Relaxed structures from a DFT study of randomly placed Si vacancies in Ti5Si3 (P63/mcm); 6.2 per 100 lattice sites, or 17% of the Si sites

They can include metastable forms, forms that only their symmetry keeps from distorting, and reference structures, such as a clean host or a free molecule. Many lattices were held, and may come from another functional. Learned potentials proposed many of the starting structures, and made any amorphous part.

A periodic cell (60 Si and 120 Ti atoms), relaxed in PBEsol with the lattice free:
180
Lattice="10.942 -6.3611 0.0493 7.2936 12.7203 -0.047 0.0268 -0.0718 15.1476" pbc="T T T"
Ti 3.66 -2.074 0.026
Ti 3.64 2.126 0.012
Ti 11.044 2.217 0.037
Ti 7.291 4.243 0.003
Ti 7.255 8.505 -0.001
Ti 10.852 -2.15 0.112
Ti 14.457 4.387 0.074
Ti 11.771 5.086 1.074
Ti 16.395 6.33 1.238
Ti 9.122 6.391 1.233
Ti 11.89 7.968 1.246
Si 9.505 8.893 1.233
Ti 11.742 -4.759 1.324
Si 5.924 -2.501 1.274
Si 13.116 -2.501 1.329
Ti 8.267 -1.537 1.308
Si 2.807 0.025 1.293
Ti 5.481 0.003 1.281
Si 10.225 0.115 1.295
Ti 12.861 0.051 1.291
Ti 15.377 1.537 1.348
Ti 8.222 1.627 1.268
Si 5.867 2.497 1.286
Si 16.657 3.822 1.317
Si 9.55 3.896 1.268
Ti 4.544 4.77 1.295
Si 6.496 6.373 1.259
Ti 8.112 11.146 1.285
Ti 11.274 2.322 2.513
Ti 14.204 4.028 2.535
Ti 14.655 8.423 2.494
Ti 3.666 -2.099 2.56
Ti 3.638 2.14 2.578
Ti 7.322 4.244 2.553
Ti 7.259 8.497 2.554
Ti 11.039 -1.879 2.702
Ti 9.972 -4.875 3.734
Ti 10.194 4.807 3.714
Si 15.308 6.228 3.748
Ti 10.085 7.968 3.737
Si 12.291 -3.906 3.814
Si 8.777 -2.469 3.787
Ti 6.415 -1.541 3.812
Ti 1.764 -0.023 3.803
Ti 9.143 0.041 3.824
Ti 6.458 1.599 3.809
Si 15.929 2.43 3.811
Si 8.856 2.548 3.809
Ti 2.741 4.724 3.778
Ti 17.278 4.694 3.816
Ti 5.497 6.342 3.764
Ti 12.674 6.307 3.79
Si 8.15 6.383 3.753
Si 12.438 8.844 3.751
Si 8.697 10.203 3.825
Si 4.434 0.045 3.868
Si 5.103 3.866 3.857
Ti 13.732 1.148 3.997
Ti 14.412 4.101 4.938
Ti 7.402 -4.265 5.025
Ti 11.113 1.927 4.987
Ti 3.668 -2.136 5.07
Ti 11.001 -2.139 5.122
Ti 3.546 2.228 5.108
Ti 7.336 4.363 5.099
Ti 7.198 8.435 5.125
Ti 9.45 6.311 6.097
Si 9.58 3.794 6.204
Ti 11.885 7.917 6.24
Ti 11.699 -4.906 6.322
Si 5.913 -2.524 6.336
Ti 8.26 -1.64 6.326
Si 2.846 -0.007 6.304
Ti 5.524 0.012 6.344
Ti 8.232 1.556 6.303
Si 5.892 2.563 6.34
Ti 11.928 4.692 6.28
Si 13.865 6.309 6.258
Ti 16.477 6.295 6.252
Ti 4.618 7.718 6.339
Si 9.472 8.824 6.32
Ti 8.141 11.118 6.282
Si 10.205 -0.059 6.369
Si 13.223 2.361 6.354
Ti 4.569 4.841 6.352
Ti 12.898 -0.147 6.453
Ti 14.784 4.142 7.453
Ti 7.452 -4.273 7.55
Ti 10.957 -2.239 7.57
Ti 3.65 -2.148 7.575
Ti 3.623 2.12 7.574
Ti 10.959 2.069 7.56
Ti 7.33 4.506 7.571
Ti 7.396 7.775 7.624
Si 12.419 3.834 8.731
Ti 10.051 4.83 8.739
Si 12.418 8.824 8.747
Si 8.699 9.999 8.711
Ti 1.743 -0.167 8.833
Si 4.418 -0.021 8.838
Ti 9.116 0.015 8.845
Ti 13.698 1.539 8.826
Ti 6.407 1.556 8.827
Si 1.393 2.341 8.769
Si 8.749 2.55 8.841
Si 5.097 3.806 8.836
Ti 2.719 4.666 8.805
Ti 12.781 6.326 8.766
Si 15.408 6.277 8.772
Ti 10.079 7.776 8.776
Si 5.154 8.746 8.799
Ti 6.404 11.045 8.813
Ti 10.019 -4.861 8.917
Si 8.769 -2.503 8.893
Ti 6.409 -1.59 8.851
Si 11.75 -0.058 8.875
Ti 5.165 6.274 9.05
Ti 14.583 4.151 10.026
Ti 10.935 10.539 10.041
Ti 7.329 -4.299 10.087
Ti 11.059 -2.194 10.107
Ti 3.584 2.099 10.076
Ti 11.071 2.103 10.098
Ti 7.296 4.349 10.053
Ti 7.315 8.25 10.059
Ti 5.503 -0.03 11.336
Si 5.847 2.491 11.318
Si 9.541 3.802 11.285
Si 16.788 3.756 11.32
Ti 11.885 4.727 11.301
Si 13.862 6.283 11.285
Ti 16.484 6.297 11.321
Ti 11.886 7.872 11.318
Si 9.522 8.766 11.312
Ti 8.203 11.051 11.307
Ti 11.864 -4.828 11.398
Si 9.541 -3.88 11.399
Si 5.888 -2.538 11.359
Ti 8.236 -1.604 11.377
Si 2.87 -0.052 11.367
Ti 12.856 -0.085 11.411
Si 10.23 -0.043 11.365
Ti 8.218 1.528 11.356
Ti 15.372 1.535 11.443
Ti 4.437 4.721 11.388
Ti 9.142 6.289 11.406
Si 6.425 6.302 11.458
Ti 3.568 2.145 12.604
Ti 11.078 2.075 12.621
Ti 14.552 4.118 12.617
Ti 7.325 4.175 12.601
Ti 7.269 8.44 12.607
Ti 14.607 8.42 12.602
Ti 10.952 10.537 12.582
Ti 11.096 -2.176 12.655
Ti 12.744 6.346 13.738
Si 4.437 -0.025 13.838
Ti 10.018 4.767 13.848
Si 15.389 6.277 13.829
Ti 10.046 -4.869 13.857
Si 8.772 -2.539 13.858
Ti 6.418 -1.601 13.887
Ti 1.792 -0.072 13.897
Ti 9.156 -0.046 13.927
Ti 6.431 1.531 13.879
Si 8.803 2.442 13.881
Si 5.092 3.803 13.874
Si 12.364 3.895 13.863
Ti 17.34 4.697 13.904
Ti 5.403 6.312 13.937
Si 8.044 6.317 13.884
Ti 10.068 7.857 13.868
Si 12.421 8.818 13.907
Si 8.744 10.15 13.885
Si 12.36 -3.931 14.016
Ti 13.706 -1.632 14.044
Si 11.758 -0.064 13.963
Ti 13.664 1.551 13.991
Si 15.974 2.462 14.01
Ti 7.429 -4.322 15.175

A periodic cell (60 Si and 120 Ti atoms), relaxed in PBEsol with the lattice free:
180
Lattice="-10.9913 6.3262 -0.0493 -0.0541 0.0245 -15.1751 -7.3456 -12.6443 -5.0639" pbc="T T T"
Ti -11.178 -10.359 -20.181
Ti -6.501 -11.053 -19.039
Si -8.836 -10.013 -19.043
Ti -10.181 -7.747 -18.991
Ti -12.864 -6.364 -19.05
Si -15.515 -6.345 -19.007
Ti -7.441 -8.208 -17.803
Ti -7.404 -4.382 -17.772
Ti -14.845 -4.185 -17.776
Ti -11.052 -2.138 -17.735
Si -13.957 -6.335 -16.561
Ti -11.967 -4.798 -16.597
Ti -8.195 -11.044 -16.53
Si -9.595 -8.822 -16.491
Ti -11.963 -7.918 -16.477
Ti -16.608 -6.235 -16.506
Si -9.622 -3.874 -16.491
Si -13.306 -2.502 -16.52
Si -5.948 -2.511 -16.529
Ti -15.659 -1.633 -16.494
Ti -8.312 -1.604 -16.49
Ti -12.937 0.004 -16.476
Ti -9.25 -6.345 -16.393
Ti -4.588 -4.745 -16.403
Si -10.303 -0.032 -16.391
Si -13.232 2.515 -16.436
Si -6.563 -6.321 -16.342
Ti -7.279 -8.556 -15.255
Ti -14.73 -4.198 -15.257
Ti -7.398 -4.182 -15.193
Ti -11.149 -2.239 -15.157
Ti -10.939 2.172 -15.151
Ti -7.388 4.179 -15.19
Ti -3.711 -2.055 -15.15
Si -8.784 -10.219 -13.984
Si -12.461 -8.849 -14.017
Ti -10.094 -7.93 -13.958
Si -15.455 -6.304 -13.97
Ti -12.824 -6.31 -14.015
Ti -6.505 -1.536 -14.043
Si -11.798 0.022 -14.004
Ti -9.153 0.056 -13.97
Si -8.13 -6.308 -13.941
Ti -5.492 -6.314 -13.9
Ti -17.428 -4.759 -13.914
Ti -10.162 -4.746 -13.929
Si -5.138 -3.811 -13.923
Si -16.097 -2.486 -13.918
Si -8.856 -2.45 -13.929
Ti -13.775 -1.531 -13.946
Si -4.555 0.064 -13.938
Ti -1.844 0.089 -13.944
Ti -6.635 1.521 -13.927
Ti -13.785 1.585 -13.944
Ti -10.134 4.76 -13.934
Si -1.494 -2.456 -13.825
Ti -14.675 -8.427 -12.708
Ti -7.366 -8.43 -12.694
Ti -14.509 -4.175 -12.744
Ti -7.326 -4.1 -12.656
Ti -3.739 2.114 -12.676
Ti -7.406 4.095 -12.702
Ti -11.011 -1.977 -12.629
Ti -3.808 -2.005 -12.603
Ti -10.931 2.047 -12.64
Si -13.867 -6.305 -11.454
Si -16.853 -3.806 -11.499
Si -2.256 -3.745 -11.472
Ti -8.233 -11.06 -11.397
Si -9.574 -8.799 -11.428
Ti -11.928 -7.909 -11.445
Ti -4.597 -7.837 -11.375
Ti -16.507 -6.316 -11.418
Ti -9.225 -6.293 -11.432
Si -6.594 -6.273 -11.409
Ti -4.602 -4.701 -11.367
Si -9.574 -3.779 -11.417
Si -13.219 -2.411 -11.389
Ti -8.301 -1.487 -11.402
Ti -0.98 -1.407 -11.396
Ti -5.72 -0.135 -11.354
Ti -12.882 0.082 -11.413
Si -5.936 2.405 -11.382
Si -9.624 3.893 -11.404
Ti -11.911 -4.714 -11.319
Ti -8.313 1.508 -11.326
Ti -14.672 -4.189 -10.166
Ti -3.619 1.93 -10.228
Ti -11.093 2.179 -10.17
Ti -7.365 4.213 -10.19
Ti -10.997 -10.52 -10.138
Ti -7.35 -8.424 -10.124
Ti -7.294 -4.092 -10.131
Ti -3.681 -2.081 -10.136
Ti -10.983 -1.974 -10.123
Si -8.163 -6.291 -8.963
Ti -17.43 -4.741 -9.015
Si -12.473 -8.798 -8.918
Ti -10.13 -7.878 -8.906
Si -15.471 -6.302 -8.872
Ti -12.826 -6.289 -8.888
Ti -5.496 -6.285 -8.92
Ti -10.125 -4.689 -8.89
Ti -2.794 -4.678 -8.906
Ti -13.804 -1.487 -8.897
Si -4.481 -0.039 -8.851
Si -11.849 0.093 -8.867
Ti -6.483 1.536 -8.865
Si -8.835 2.513 -8.861
Ti -10.147 4.798 -8.884
Si -8.761 -10.121 -8.794
Si -5.142 -8.76 -8.844
Si -12.481 -3.762 -8.829
Si -5.12 -3.806 -8.786
Si -8.777 -2.439 -8.843
Ti -6.455 -1.555 -8.761
Ti -1.781 -0.09 -8.794
Ti -9.212 0.035 -8.832
Ti -3.665 2.096 -7.65
Ti -11.151 2.277 -7.707
Ti -11.024 -10.5 -7.575
Ti -7.364 -4.297 -7.593
Ti -14.799 -4.172 -7.595
Ti -3.563 -2.128 -7.614
Ti -11.004 -1.981 -7.61
Ti -7.295 -8.306 -7.506
Ti -9.405 -6.282 -6.541
Ti -11.946 -7.882 -6.447
Ti -16.562 -6.262 -6.352
Ti -11.934 -4.74 -6.37
Si -13.258 -2.481 -6.379
Ti -12.909 -0.003 -6.354
Ti -8.283 1.512 -6.372
Si -5.912 2.456 -6.35
Si -9.572 3.817 -6.379
Ti -8.184 -11.017 -6.332
Si -9.552 -8.775 -6.305
Ti -4.609 -7.812 -6.305
Si -13.924 -6.315 -6.349
Ti -4.61 -4.861 -6.299
Si -9.568 -3.789 -6.34
Si -5.902 -2.577 -6.302
Ti -8.243 -1.527 -6.343
Ti -5.504 -0.044 -6.327
Si -2.873 0.008 -6.32
Ti -11.892 4.781 -6.284
Si -2.257 -3.847 -6.249
Ti -10.956 1.948 -5.172
Ti -7.334 -4.526 -5.095
Ti -14.747 -4.2 -5.093
Ti -3.677 -2.101 -5.053
Ti -10.993 -2.039 -5.104
Ti -7.349 4.223 -5.108
Ti -7.509 -7.796 -4.98
Si -5.215 -8.758 -3.871
Ti -10.091 -4.85 -3.872
Si -12.467 -3.861 -3.874
Si -8.756 -2.588 -3.882
Si -8.781 2.439 -3.879
Si -12.41 3.812 -3.856
Si -5.123 -3.829 -3.791
Ti -13.784 -1.589 -3.829
Ti -6.427 -1.571 -3.812
Si -11.799 -0.028 -3.786
Si -4.443 0.013 -3.797
Ti -1.797 0.008 -3.777
Ti -13.741 1.581 -3.799
Ti -6.42 1.564 -3.812
Ti -10.072 4.737 -3.833
Ti -9.132 -0.069 -3.713
Ti -5.233 -6.296 -3.616
Ti -10.978 2.084 -2.555
Ti -7.347 4.211 -2.561
Ti -3.632 -2.087 -2.513
Ti -8.275 1.531 -1.361
Ti -5.527 -0.029 -1.287
Si -5.943 2.452 -1.285
Si -9.555 3.868 -1.306
Ti -0.915 -1.537 -1.232
Si -2.882 0.072 -1.22

A periodic cell (60 Si and 120 Ti atoms), relaxed in PBEsol with the lattice free:
180
Lattice="10.9596 -6.3541 5.0704 7.3166 12.6828 -0.0542 -0.0218 -0.0524 15.1931" pbc="T T T"
Si 2.899 -0.04 1.233
Ti 4.56 4.809 1.246
Ti 4.527 7.848 1.197
Ti 8.198 11.112 1.213
Ti 0.903 1.528 1.292
Ti 3.708 -2.145 2.52
Ti 3.668 2.105 2.512
Ti 7.389 4.257 2.494
Ti 7.305 8.344 2.475
Ti 6.542 -1.556 3.674
Ti 9.023 -0.063 3.746
Si 5.135 3.839 3.743
Ti 10.048 4.73 3.74
Ti 12.791 6.304 3.718
Ti 10.144 7.877 3.746
Si 12.535 8.814 3.682
Si 8.8 10.159 3.732
Ti 1.865 -0.023 3.786
Si 4.501 -0.017 3.771
Ti 6.494 1.562 3.783
Si 1.442 2.475 3.783
Si 12.358 3.81 3.849
Ti 2.765 4.752 3.789
Ti 5.465 6.336 3.822
Si 8.125 6.318 3.824
Ti 6.43 11.103 3.759
Ti 7.427 -4.161 4.977
Ti 10.759 -2.221 5.013
Ti 10.767 2.073 4.973
Ti 7.379 4.111 5.018
Ti 14.586 4.252 5.005
Ti 7.325 8.462 5.007
Ti 3.832 -2.16 5.089
Ti 3.674 2.093 5.055
Ti 8.229 11.094 6.248
Si 13.143 -2.515 6.281
Ti 5.557 -0.081 6.253
Si 10.093 -0.072 6.275
Si 2.885 -0.04 6.298
Ti 12.725 -0.018 6.292
Ti 0.909 1.537 6.289
Si 5.86 2.427 6.32
Si 13.122 2.499 6.259
Si 2.242 3.844 6.343
Si 9.535 3.844 6.347
Si 16.801 3.784 6.318
Ti 4.591 4.742 6.298
Ti 11.881 4.822 6.316
Si 6.565 6.309 6.281
Ti 9.196 6.349 6.307
Ti 16.353 6.279 6.273
Ti 4.588 7.908 6.254
Ti 11.946 7.873 6.251
Si 9.603 8.852 6.294
Si 9.484 -3.923 6.437
Ti 8.083 -1.633 6.376
Ti 8.188 1.533 6.424
Ti 14.556 4.279 7.542
Ti 14.52 8.398 7.506
Ti 7.328 8.454 7.541
Ti 10.944 -2.146 7.578
Ti 3.754 -2.044 7.619
Ti 3.608 2.033 7.599
Ti 10.923 2.054 7.559
Ti 7.265 4.181 7.576
Si 8.712 -2.539 8.825
Si 11.734 -0.043 8.842
Ti 6.326 1.48 8.835
Ti 13.683 1.56 8.831
Si 16.036 2.478 8.759
Si 12.364 3.838 8.814
Ti 5.408 6.317 8.801
Si 8.055 6.317 8.821
Si 15.39 6.33 8.807
Ti 10.033 7.891 8.824
Si 12.38 8.83 8.814
Si 8.764 10.196 8.789
Ti 10.051 -4.791 8.918
Ti 6.388 -1.56 8.925
Ti 1.693 0.025 8.857
Ti 9.114 -0.041 8.868
Si 8.704 2.447 8.89
Si 5.013 3.783 8.872
Ti 10.014 4.728 8.868
Ti 12.742 6.33 8.886
Ti 7.308 -4.249 10.148
Ti 3.641 -2.032 10.112
Ti 3.467 2.079 10.108
Ti 10.964 2.081 10.128
Ti 7.266 4.194 10.112
Ti 14.608 4.209 10.092
Ti 7.287 8.458 10.076
Ti 10.952 -2.167 10.151
Ti 12.835 -0.016 11.315
Si 5.805 2.447 11.324
Si 6.481 6.326 11.32
Ti 9.13 6.302 11.344
Ti 16.448 6.325 11.282
Ti 11.845 7.902 11.278
Si 9.515 8.807 11.33
Si 5.866 -2.523 11.387
Ti 8.205 -1.603 11.369
Si 2.774 -0.013 11.415
Ti 5.459 -0.034 11.446
Si 10.182 -0.043 11.389
Ti 8.171 1.513 11.401
Si 13.201 2.483 11.403
Si 9.506 3.79 11.41
Si 16.841 3.846 11.373
Ti 4.488 4.738 11.399
Ti 11.843 4.732 11.357
Si 13.791 6.336 11.362
Ti 8.164 11.059 11.389
Si 9.518 -3.882 11.495
Ti 3.614 2.079 12.642
Ti 14.646 4.324 12.642
Ti 7.264 8.437 12.616
Ti 10.975 10.502 12.578
Ti 11.039 -2.117 12.711
Ti 11.005 2.002 12.692
Ti 7.265 4.185 12.651
Ti 14.534 8.379 12.678
Si 8.749 -2.538 13.818
Ti 5.431 6.298 13.799
Ti 10.129 7.863 13.849
Ti 10.08 -4.854 13.917
Ti 6.37 -1.679 13.91
Ti 1.797 -0.066 13.93
Si 4.423 -0.065 13.939
Ti 9.173 -0.033 13.918
Ti 6.414 1.509 13.916
Ti 13.71 1.517 13.856
Si 16.031 2.507 13.88
Si 5.06 3.818 13.936
Si 12.425 3.845 13.869
Ti 10.078 4.754 13.896
Ti 17.369 4.813 13.892
Si 8.105 6.324 13.852
Ti 12.741 6.373 13.918
Si 8.751 10.11 13.919
Ti 6.383 11.01 13.896
Ti 13.64 -1.535 13.982
Si 8.775 2.474 13.958
Ti 14.6 4.299 15.133
Ti 11.023 10.428 15.122
Ti 10.852 -2.273 15.241
Ti 11.132 2.026 15.2
Ti 3.651 2.061 15.185
Ti 7.278 4.299 15.198
Ti 7.248 8.331 15.156
Ti 7.556 -4.261 15.291
Ti 8.134 -1.431 16.225
Ti 5.514 -0.043 16.432
Ti 15.428 1.547 16.4
Ti 8.236 1.553 16.428
Si 9.566 3.797 16.358
Si 16.764 3.824 16.409
Ti 11.876 4.801 16.423
Ti 9.193 6.282 16.443
Ti 11.882 7.89 16.42
Si 9.511 8.768 16.393
Si 5.932 -2.571 16.45
Si 13.05 -2.535 16.525
Si 10.193 -0.067 16.481
Ti 12.817 -0.023 16.517
Si 5.886 2.474 16.457
Si 13.891 6.372 16.478
Ti 16.523 6.354 16.502
Ti 11.702 -4.826 16.551
Ti 11.024 2.078 17.645
Ti 7.665 -4.1 17.742
Ti 10.628 -2.356 17.7
Ti 14.481 4.091 17.654
Si 11.612 -0.135 18.945
Si 15.374 6.262 18.889
Si 12.351 -3.906 19.017
Ti 13.649 -1.642 18.992
Ti 13.639 1.422 19.026
Si 15.97 2.41 18.954
Ti 10.137 -5.056 19.216
